Relaxed structures: I41md NbP(101) on C2/m BaBiO3(10-1)

5 cells of NbP(101) on 2 of BaBiO3(10-1), with [1-5-1] along [111]; the film is strained by +3.8% and +3.3% in the plane and −2.5% along its normal. The learned potential PET-MAD placed the film on the substrate, for up to three pairs of terminations. DFT then relaxed up to 6 Å on each side of the interface, with the rest of the substrate held and the rest of the film rigid, and the same atoms of each slab alone.

The strained slab of I41md NbP(101) alone (40 Nb and 40 P atoms), relaxed in r2SCAN+rVV10:
80
Lattice="6.1331 8.6556 0 -6.1331 8.6556 0 0 0 25.6" pbc="T T F"
P 1.703 3.987 7.015
P 1.703 7.449 7.015
P -4.429 9.18 7.014
P 1.704 10.911 7.015
P 1.703 14.373 7.016
Nb -0.016 2.255 7.518
Nb -0.016 5.718 7.518
Nb -0.017 9.18 7.518
Nb -0.017 12.642 7.518
Nb -0.016 16.105 7.518
Nb 3.063 5.718 8.242
Nb -3.07 7.449 8.242
Nb 3.063 9.18 8.242
Nb -3.069 10.911 8.242
Nb 3.063 12.643 8.242
P -0.688 3.987 9.203
P -0.688 7.449 9.203
P 5.445 9.18 9.203
P -0.688 10.911 9.204
P -0.688 14.373 9.203
P 2.631 3.987 10.064
P -3.503 5.718 10.064
P 2.631 7.449 10.064
P -3.502 9.18 10.064
P 2.631 10.911 10.064
Nb 0.745 2.256 10.506
Nb 0.745 5.718 10.506
Nb 0.745 9.181 10.506
Nb 0.745 12.643 10.506
Nb 0.745 16.105 10.506
Nb -2.07 3.987 11.325
Nb -2.07 7.449 11.325
Nb 4.063 9.18 11.325
Nb -2.07 10.911 11.325
Nb -2.07 14.373 11.325
P 0.281 0.525 12.349
P 0.281 3.987 12.349
P 0.281 7.45 12.349
P 0.281 10.912 12.349
P 0.281 14.374 12.349
P -2.545 5.717 13.172
P 3.588 7.448 13.172
P -2.545 9.179 13.172
P 3.588 10.91 13.172
P -2.545 12.642 13.172
Nb 1.718 5.72 13.621
Nb -4.416 7.451 13.621
Nb 1.717 9.182 13.621
Nb -4.416 10.913 13.621
Nb 1.718 12.644 13.621
Nb -1.143 3.986 14.462
Nb -1.143 7.448 14.462
Nb 4.99 9.179 14.462
Nb -1.143 10.911 14.462
Nb -1.143 14.373 14.462
P 1.254 3.988 15.411
P 1.254 7.451 15.411
P -4.88 9.182 15.411
P 1.253 10.913 15.411
P 1.253 14.375 15.411
P -1.609 5.718 16.361
P 4.524 7.449 16.361
P -1.609 9.18 16.361
P 4.524 10.911 16.361
P -1.609 12.642 16.361
Nb 2.595 5.721 16.788
Nb -3.538 7.452 16.788
Nb 2.595 9.183 16.788
Nb -3.538 10.914 16.788
Nb 2.595 12.645 16.788
Nb -0.089 0.522 17.398
Nb -0.089 3.985 17.398
Nb -0.089 7.447 17.398
Nb -0.089 10.909 17.398
Nb -0.089 14.371 17.398
P 1.999 3.99 18.57
P 1.999 7.452 18.57
P -4.135 9.184 18.57
P 1.999 10.915 18.57
P 1.999 14.377 18.57

The interface (32 Ba, 32 Bi, 40 Nb, 96 O and 40 P atoms), relaxed in r2SCAN+rVV10:
240
Lattice="6.1331 8.6556 0 -6.1331 8.6556 0 0 0 50.4" pbc="T T F"
O -1.396 4.576 6.572
O 1.368 4.57 6.579
O -1.396 13.232 6.572
O 1.368 13.225 6.579
Ba -0.016 2.633 7.665
Bi -3.077 4.475 7.656
Bi 3.056 4.475 7.656
Ba -0.013 6.391 7.725
Bi -3.075 8.804 7.676
Bi 3.057 8.804 7.676
Ba -0.016 11.289 7.665
Ba -0.013 15.047 7.725
O -3.058 11.018 7.759
O 3.075 11.018 7.759
O -3.079 6.538 8.167
O 3.054 6.538 8.167
O -1.569 8.942 9.091
O 4.564 8.942 9.091
O -4.61 8.96 9.055
O 1.523 8.96 9.055
O -1.539 4.196 9.384
O 1.545 4.189 9.384
O 1.545 12.845 9.384
O -1.539 12.852 9.384
O 0.002 6.518 10.395
O 0.002 15.174 10.395
Ba -3.072 10.936 10.662
Ba 3.061 10.936 10.662
Bi -0.004 0.086 10.757
Bi 0 4.454 10.826
Ba -3.068 6.551 10.807
Ba 3.065 6.551 10.807
Bi -0.004 8.742 10.757
Bi -0.001 13.109 10.826
O -0.003 2.384 11.165
O -0.003 11.04 11.165
O -1.487 4.775 12.272
O 1.487 4.775 12.272
O -1.487 13.43 12.272
O 1.487 13.43 12.272
O -4.554 8.407 12.407
O -1.58 8.407 12.407
O 1.58 8.407 12.407
O 4.554 8.407 12.407
O -3.066 10.825 13.436
O 3.067 10.825 13.436
Ba 0 6.59 13.848
Ba 0 15.246 13.848
Ba 0 2.246 13.929
Bi -3.066 4.418 13.888
Bi 3.067 4.418 13.888
Bi -3.067 8.746 13.888
Bi 3.066 8.746 13.888
Ba 0 10.901 13.929
O -3.067 6.667 14.341
O 3.067 6.667 14.341
O -4.554 9.085 15.37
O -1.58 9.085 15.37
O 1.58 9.085 15.37
O 4.554 9.085 15.37
O -1.487 4.061 15.505
O 1.487 4.061 15.505
O -1.487 12.717 15.505
O 1.487 12.717 15.505
O 0 6.479 16.534
O 0 15.135 16.534
Ba -3.066 10.9 16.945
Ba 3.066 10.9 16.945
Bi 0 0.072 16.986
Bi 0 4.4 16.986
Ba -3.067 6.555 17.027
Ba 3.067 6.555 17.027
Bi 0 8.728 16.986
Bi 0 13.056 16.986
O 0 2.321 17.438
O 0 10.976 17.438
O -1.487 4.739 18.467
O 1.487 4.739 18.467
O -1.487 13.394 18.467
O 1.487 13.394 18.467
O -4.554 8.371 18.603
O -1.58 8.371 18.603
O 1.579 8.371 18.603
O 4.554 8.371 18.603
O -3.067 10.789 19.632
O 3.067 10.789 19.632
Ba 0 6.554 20.043
Ba 0 15.21 20.043
Ba 0 2.209 20.125
Bi -3.067 4.382 20.084
Bi 3.067 4.382 20.084
Bi -3.067 8.71 20.084
Bi 3.067 8.71 20.084
Ba 0 10.865 20.125
O -3.067 6.63 20.536
O 3.067 6.631 20.536
O -4.554 9.048 21.565
O -1.58 9.048 21.565
O 1.579 9.048 21.565
O 4.554 9.048 21.565
O -1.487 4.025 21.701
O 1.487 4.025 21.701
O -1.487 12.681 21.701
O 1.487 12.681 21.701
O 0 6.443 22.73
O 0 15.099 22.73
Ba -3.066 10.864 23.141
Ba 3.066 10.864 23.141
Bi 0 0.036 23.182
Bi 0 4.364 23.182
Ba -3.066 6.519 23.222
Ba 3.066 6.519 23.222
Bi 0 8.692 23.182
Bi 0 13.02 23.182
O 0 2.285 23.634
O 0 10.94 23.634
O -1.487 4.702 24.663
O 1.487 4.702 24.663
O -1.487 13.358 24.663
O 1.487 13.358 24.663
O -4.554 8.335 24.798
O -1.58 8.335 24.798
O 1.579 8.335 24.798
O 4.554 8.335 24.798
O -3.427 10.823 25.834
O 2.708 10.836 25.752
Ba 0.059 6.526 26.115
Ba 0.061 15.184 26.134
Bi 3.039 12.961 26.222
Ba 0.048 2.174 26.274
Bi 3.025 4.347 26.261
Bi -3.085 8.66 26.316
Bi 3.065 8.682 26.291
Ba 0.064 10.776 26.288
O 2.745 6.504 26.685
O -3.425 6.452 26.78
O 1.264 4.091 27.832
O -4.968 9.187 28.124
O 1.233 12.459 28.085
O -1.707 3.828 28.245
O 1.446 8.853 28.313
O -1.358 9.573 28.263
O -1.901 12.97 28.507
O -0.556 6.595 28.756
O 4.438 8.767 28.764
O 0.239 15.085 28.808
Ba 2.873 6.623 29.229
Ba -3.226 6.147 29.281
Ba -3.309 10.84 29.33
Bi -0.106 4.506 29.394
Ba 2.91 10.747 29.504
Bi -0.148 13.13 29.53
Bi -0.188 8.551 29.572
Bi 0.064 17.058 29.685
O -2.496 8.128 30.796
O 0.649 2.337 31.029
O -1.328 15.014 31.069
O 0.924 6.219 31.234
O 1.282 11.187 31.913
O 1.283 14.494 31.931
P -1.969 4.272 32.096
P -1.944 7.843 32.289
P 4.197 9.288 32.269
P -1.871 11.229 32.319
P -1.908 14.589 32.533
Nb -0.219 2.487 32.643
Nb -0.123 6.005 32.711
Nb 0.007 16.041 32.724
Nb 0.036 9.698 32.753
Nb 0.146 12.867 32.806
Nb -3.406 5.975 33.515
Nb 2.738 11.147 33.518
Nb 2.938 4.181 33.619
Nb 2.884 7.737 33.641
Nb -3.228 9.513 33.622
P 0.464 0.74 34.423
P 0.476 4.218 34.462
P 0.462 7.747 34.47
P 0.465 11.195 34.653
P 0.467 14.585 34.66
P -2.787 4.241 35.306
P -2.821 7.687 35.343
P 3.303 5.97 35.404
P 3.337 9.476 35.368
P -2.813 11.161 35.425
Nb -0.922 2.495 35.835
Nb -0.934 5.986 35.829
Nb 5.183 7.709 35.831
Nb -0.957 9.435 35.839
Nb -0.972 12.89 35.872
Nb 1.879 4.236 36.641
Nb 1.885 7.719 36.639
Nb -4.251 9.424 36.629
Nb -4.207 5.969 36.664
Nb 1.925 11.176 36.669
P -0.46 0.781 37.668
P -0.46 4.243 37.668
P -0.46 7.705 37.668
P -0.46 11.167 37.668
P -0.46 14.63 37.668
P 2.366 5.972 38.491
P -3.767 7.703 38.491
P 2.366 9.434 38.491
P -3.767 11.166 38.491
P 2.366 12.897 38.491
Nb -1.896 5.975 38.941
Nb 4.237 7.706 38.941
Nb -1.896 9.437 38.941
Nb 4.237 11.168 38.941
Nb -1.896 12.899 38.941
Nb 0.964 4.241 39.781
Nb 0.964 7.704 39.781
Nb -5.169 9.435 39.781
Nb 0.964 11.166 39.781
Nb 0.964 14.628 39.781
P -1.432 4.244 40.731
P -1.432 7.706 40.731
P 4.701 9.437 40.731
P -1.432 11.168 40.731
P -1.432 14.63 40.731
P 1.43 2.511 41.68
P 1.43 5.973 41.68
P -4.703 7.704 41.68
P 1.43 9.435 41.68
P 1.43 12.897 41.68
Nb -2.773 5.976 42.107
Nb 3.36 7.707 42.107
Nb -2.773 9.438 42.107
Nb 3.36 11.169 42.107
Nb -2.773 12.901 42.107
Nb -0.09 0.778 42.717
Nb -0.09 4.24 42.717
Nb -0.09 7.702 42.717
Nb -0.09 11.164 42.717
Nb -0.09 14.627 42.717
P -2.177 4.245 43.889
P 3.956 5.977 43.889
P -2.177 7.708 43.889
P 3.956 9.439 43.889
P -2.177 11.17 43.889

The interface (32 Ba, 32 Bi, 40 Nb, 96 O and 40 P atoms), relaxed in r2SCAN+rVV10:
240
Lattice="6.1331 8.6556 0 -6.1331 8.6556 0 0 0 50.4" pbc="T T F"
O -0.762 4.506 6.902
O -4.643 8.753 6.881
O 1.49 8.753 6.881
O -0.762 13.162 6.902
Bi -2.626 4.467 7.718
Bi -2.626 13.123 7.718
Ba 0.278 2.336 7.838
O -2.822 10.887 7.842
O 3.311 10.887 7.842
Ba 0.278 10.992 7.838
Ba 0.275 6.613 7.933
Ba 0.275 15.269 7.933
Bi -3.002 8.816 8.059
Bi 3.131 8.816 8.059
O -2.842 6.722 8.15
O 3.291 6.722 8.15
O -1.069 8.877 8.89
O 5.064 8.877 8.89
O 1.375 4.226 9.487
O 1.375 12.882 9.487
O -1.742 4.359 9.678
O -1.742 13.014 9.678
O -4.045 8.936 9.838
O 2.088 8.936 9.838
O 0.039 6.57 10.635
O 0.04 15.226 10.635
Bi 0.064 0.116 11.015
Bi -0.012 4.487 10.987
Ba -3.054 6.559 11.002
Ba 3.079 6.559 11.002
Bi 0.064 8.771 11.015
Ba -3.067 11.117 10.98
Ba 3.066 11.117 10.98
Bi -0.012 13.143 10.987
O -0.079 2.412 11.361
O -0.079 11.068 11.361
O -1.487 4.775 12.484
O 1.487 4.775 12.484
O -1.487 13.43 12.484
O 1.487 13.43 12.484
O -4.554 8.407 12.62
O -1.58 8.407 12.62
O 1.58 8.407 12.62
O 4.554 8.407 12.62
O -3.066 10.825 13.648
O 3.067 10.825 13.648
Ba 0 2.246 14.141
Bi -3.066 4.418 14.101
Bi 3.067 4.418 14.101
Ba 0 6.59 14.06
Bi -3.067 8.746 14.101
Bi 3.066 8.746 14.101
Ba 0 10.901 14.141
Ba 0 15.246 14.06
O -3.067 6.667 14.553
O 3.067 6.667 14.553
O -4.554 9.085 15.582
O -1.58 9.085 15.582
O 1.58 9.085 15.582
O 4.554 9.085 15.582
O -1.487 4.061 15.717
O 1.487 4.061 15.717
O -1.487 12.717 15.717
O 1.487 12.717 15.717
O 0 6.479 16.746
O 0 15.135 16.746
Bi 0 0.072 17.198
Bi 0 4.4 17.198
Ba -3.067 6.555 17.239
Ba 3.067 6.555 17.239
Bi 0 8.728 17.198
Ba -3.066 10.9 17.158
Ba 3.066 10.9 17.158
Bi 0 13.056 17.198
O 0 2.321 17.651
O 0 10.976 17.651
O -1.487 4.739 18.679
O 1.487 4.739 18.679
O -1.487 13.394 18.679
O 1.487 13.394 18.679
O -4.554 8.371 18.815
O -1.58 8.371 18.815
O 1.579 8.371 18.815
O 4.554 8.371 18.815
O -3.067 10.789 19.844
O 3.067 10.789 19.844
Ba 0 2.209 20.337
Bi -3.067 4.382 20.296
Bi 3.067 4.382 20.296
Ba 0 6.554 20.255
Bi -3.067 8.71 20.296
Bi 3.067 8.71 20.296
Ba 0 10.865 20.337
Ba 0 15.21 20.255
O -3.067 6.63 20.748
O 3.067 6.631 20.748
O -4.554 9.048 21.777
O -1.58 9.048 21.777
O 1.579 9.048 21.777
O 4.554 9.048 21.777
O -1.487 4.025 21.913
O 1.487 4.025 21.913
O -1.487 12.681 21.913
O 1.487 12.681 21.913
O 0 6.443 22.942
O 0 15.099 22.942
Bi 0 0.036 23.394
Bi 0 4.364 23.394
Ba -3.066 6.519 23.435
Ba 3.066 6.519 23.435
Bi 0 8.692 23.394
Ba -3.066 10.864 23.353
Ba 3.066 10.864 23.353
Bi 0 13.02 23.394
O 0 2.285 23.846
O 0 10.94 23.846
O -1.487 4.702 24.875
O 1.487 4.702 24.875
O -1.487 13.358 24.875
O 1.487 13.358 24.875
O -4.554 8.335 25.011
O -1.58 8.335 25.011
O 1.579 8.335 25.011
O 4.554 8.335 25.011
O -3.326 10.891 26.067
O 3.096 10.672 26.223
Bi -3.067 4.373 26.437
Ba 0.039 6.466 26.439
Ba 0.035 15.209 26.445
Ba 0.023 2.202 26.54
Bi 3.088 8.619 26.497
Bi -3.06 8.672 26.488
Bi -3.017 12.956 26.509
Ba 0.061 10.781 26.553
O -3.057 6.459 26.743
O 2.953 6.625 26.939
O -1.438 4.274 28.041
O 4.692 8.86 27.968
O 1.551 4.222 28.201
O 1.65 9.072 28.192
O -1.512 12.269 28.177
O 1.464 12.744 28.226
O -1.414 9.006 28.382
O -4.519 8.458 28.488
O -0.594 14.951 29.004
O 0.175 6.649 29.156
Ba -2.756 6.552 29.325
Ba 3.347 10.86 29.294
O 0.09 2.098 29.384
Ba -3.248 10.689 29.531
Bi 0.024 4.267 29.616
Ba 2.953 6.422 29.551
Bi -0.073 13.031 29.617
Bi 0.157 8.652 29.713
Bi -0.088 17.18 29.668
O 2.149 4.222 31.016
O 1.474 11.073 30.98
O 1.636 14.412 30.989
O -1.834 7.681 31.521
O 4.074 9.389 31.474
P 1.411 7.627 32.425
P -4.71 9.303 32.386
P 1.622 4.171 32.503
P 1.427 11.056 32.525
P 1.478 14.509 32.53
P 4.194 9.36 33.031
P -1.791 4.139 33.13
P -1.894 7.614 33.086
P -1.811 11.062 33.121
P -1.812 14.54 33.132
Nb 0.05 2.425 33.589
Nb 0.042 5.853 33.616
Nb -0.026 16.256 33.637
Nb -0.03 9.342 33.678
Nb -0.043 12.806 33.686
Nb -3.17 5.845 34.435
Nb 2.901 7.573 34.387
Nb -3.24 9.383 34.385
Nb 2.952 11.11 34.427
Nb -3.157 12.798 34.476
P 0.569 4.138 35.429
P -5.588 9.361 35.441
P 0.564 14.548 35.445
P 0.555 7.583 35.459
P 0.563 11.067 35.454
P -2.732 7.623 36.245
P 3.398 9.334 36.243
P -2.714 4.146 36.295
P 3.406 5.89 36.293
P -2.729 11.058 36.297
Nb -0.859 2.417 36.722
Nb -0.856 5.871 36.725
Nb 5.284 7.616 36.722
Nb -0.846 9.335 36.727
Nb -0.844 12.804 36.734
Nb 1.98 4.148 37.552
Nb -4.153 5.879 37.552
Nb 1.98 7.61 37.552
Nb -4.153 9.341 37.552
Nb 1.98 11.072 37.552
P -0.393 0.684 38.564
P -0.393 4.146 38.564
P -0.393 7.608 38.564
P -0.393 11.07 38.564
P -0.393 14.533 38.564
P 2.39 5.877 39.393
P -3.743 7.608 39.393
P 2.39 9.339 39.393
P -3.743 11.071 39.393
P 2.39 12.802 39.393
Nb -1.86 5.878 39.813
Nb 4.273 7.61 39.813
Nb -1.86 9.341 39.813
Nb 4.273 11.072 39.813
Nb -1.86 12.803 39.813
Nb 1.024 4.146 40.728
Nb 1.025 7.608 40.728
Nb -5.109 9.339 40.728
Nb 1.024 11.07 40.728
Nb 1.025 14.532 40.728
P -1.404 4.147 41.576
P -1.404 7.61 41.576
P 4.729 9.341 41.576
P -1.404 11.072 41.576
P -1.404 14.534 41.576
P 1.514 2.414 42.716
P 1.514 5.877 42.716
P -4.62 7.608 42.716
P 1.514 9.339 42.716
P 1.514 12.801 42.716
Nb -2.68 5.879 42.858
Nb 3.453 7.61 42.858
Nb -2.68 9.341 42.858
Nb 3.453 11.073 42.858
Nb -2.68 12.804 42.858
Nb -0.135 0.683 43.569
Nb -0.134 4.146 43.569
Nb -0.135 7.608 43.569
Nb -0.134 11.07 43.569
Nb -0.134 14.532 43.569

The strained slab of I41md NbP(101) alone (40 Nb and 40 P atoms), relaxed in r2SCAN+rVV10:
80
Lattice="6.1331 8.6556 0 -6.1331 8.6556 0 0 0 25.6" pbc="T T F"
P 1.562 4.141 7.23
P 1.562 7.603 7.23
P -4.571 9.334 7.23
P 1.562 11.065 7.23
P 1.562 14.527 7.23
P -1.703 4.14 8.031
P -1.703 7.602 8.031
P 4.43 9.334 8.031
P -1.703 11.065 8.031
P -1.703 14.527 8.031
Nb 0.138 2.409 8.406
Nb 0.138 5.871 8.406
Nb 0.138 9.334 8.406
Nb 0.138 12.796 8.406
Nb 0.138 16.258 8.406
Nb -3.13 5.871 9.161
Nb 3.003 7.602 9.161
Nb -3.13 9.333 9.161
Nb 3.003 11.064 9.161
Nb -3.13 12.796 9.161
P 0.617 4.14 10.266
P 0.617 7.602 10.266
P -5.516 9.333 10.266
P 0.617 11.064 10.266
P 0.617 14.527 10.266
P -2.7 4.14 11.088
P 3.433 5.871 11.088
P -2.7 7.602 11.088
P 3.433 9.333 11.088
P -2.7 11.064 11.088
Nb -0.808 2.409 11.546
Nb -0.808 5.871 11.546
Nb 5.325 7.602 11.546
Nb -0.808 9.333 11.546
Nb -0.808 12.795 11.546
Nb 2.03 4.14 12.373
Nb -4.103 5.871 12.373
Nb 2.03 7.603 12.373
Nb -4.103 9.334 12.373
Nb 2.03 11.065 12.373
P -0.342 0.676 13.385
P -0.342 4.138 13.385
P -0.342 7.601 13.385
P -0.342 11.063 13.385
P -0.342 14.525 13.385
P 2.44 5.87 14.214
P -3.693 7.601 14.214
P 2.44 9.332 14.214
P -3.693 11.063 14.214
P 2.44 12.794 14.214
Nb -1.81 5.871 14.634
Nb 4.323 7.602 14.634
Nb -1.81 9.333 14.634
Nb 4.323 11.064 14.634
Nb -1.81 12.796 14.634
Nb 1.075 4.138 15.549
Nb 1.075 7.601 15.549
Nb -5.058 9.332 15.549
Nb 1.075 11.063 15.549
Nb 1.075 14.525 15.549
P -1.354 4.14 16.397
P -1.354 7.602 16.397
P 4.779 9.334 16.397
P -1.354 11.065 16.397
P -1.354 14.527 16.397
P 1.564 2.407 17.537
P 1.564 5.869 17.537
P -4.569 7.6 17.537
P 1.564 9.332 17.537
P 1.564 12.794 17.537
Nb -2.63 5.872 17.679
Nb 3.504 7.603 17.679
Nb -2.63 9.334 17.679
Nb 3.504 11.065 17.679
Nb -2.63 12.796 17.679
Nb -0.084 0.676 18.39
Nb -0.084 4.138 18.39
Nb -0.084 7.6 18.39
Nb -0.084 11.063 18.39
Nb -0.084 14.525 18.39
